Relaxed crystal structures

Li2WSe4 (I-42m), relaxed in r2SCAN:
{"group": "I-42m", "cell": {"a": 6.24, "c": 10.438}, "sites": [["W", "2a", 0, 0, 0], ["Li", "4c", 0, 0.5, 0], ["Se", "8i", 0.2157, 0.2157, 0.1281]]}

LiB4Se3 (R-3), relaxed in r2SCAN:
{"group": "R-3", "cell": {"a": 6.674, "c": 20.652}, "sites": [["Li", "6c", 0, 0, 0.15], ["B", "6c", 0, 0, 0.4182], ["B", "18f", 0.1402, -0.0154, 0.034], ["Se", "18f", 0.3923, -0.0155, 0.0857]]}

BSe (P63/mmc), relaxed in r2SCAN:
{"group": "P6_3/mmc", "cell": {"a": 3.244, "c": 15.031}, "sites": [["B", "4f", "1/3", "2/3", 0.1931], ["Se", "4f", "1/3", "2/3", 0.6308]]}

LiAs3Se5 (P-1), relaxed in r2SCAN:
{"group": "P-1", "cell": {"a": 4.081, "b": 7.499, "c": 14.962, "alpha": 97.14, "beta": 89.16, "gamma": 90}, "sites": [["Li", "1d", 0.5, 0, 0], ["Li", "1e", 0.5, 0.5, 0], ["As", "2i", 0.0537, 0.2946, 0.1778], ["As", "2i", 0.6343, 0.0904, 0.361], ["As", "2i", 0.6342, 0.5903, 0.3604], ["Se", "2i", 0.0273, 0.2546, 0.019], ["Se", "2i", 0.6746, 0.0421, 0.1998], ["Se", "2i", 0.6746, 0.5583, 0.1993], ["Se", "2i", 0.2456, 0.3487, 0.3946], ["Se", "2i", 0.2527, 0.8476, 0.3906]]}

Li2Ge2Se5 (Cmc21), relaxed in r2SCAN:
{"group": "Cmc2_1", "cell": {"a": 19.675, "b": 7.23, "c": 6.427}, "sites": [["Li", "8b", 0.1984, 0.3436, 0.99], ["Ge", "8b", 0.0967, 0.8466, -0.0119], ["Se", "4a", 0, 0.3225, 0.3736], ["Se", "8b", 0.0934, 0.8423, 0.3647], ["Se", "8b", 0.1911, 0.3166, 0.3812]]}

LiAsSe2 (Pca21), relaxed in r2SCAN:
{"group": "Pca2_1", "cell": {"a": 5.627, "b": 11.871, "c": 5.617}, "sites": [["Li", "4a", 0.0163, 0.1291, 0], ["As", "4a", 0.5333, 0.3216, 0.0164], ["Se", "4a", 0.5428, 0.3617, 0.4466], ["Se", "4a", -0.0068, 0.1247, 0.4905]]}

Li2Ge2Se5 (C2), relaxed in r2SCAN:
{"group": "I2", "cell": {"a": 8.294, "b": 5.885, "c": 9.525, "beta": 97.93}, "sites": [["Ge", "4c", 0.9002, 0.5, 0.3002], ["Li", "4c", 0.2876, 0.5299, 0.0994], ["Se", "4c", 0.0863, 0.2868, 0.2067], ["Se", "4c", 0.1845, 0.7815, 0.8776], ["Se", "2b", 0.5, 0.2434, 0]]}
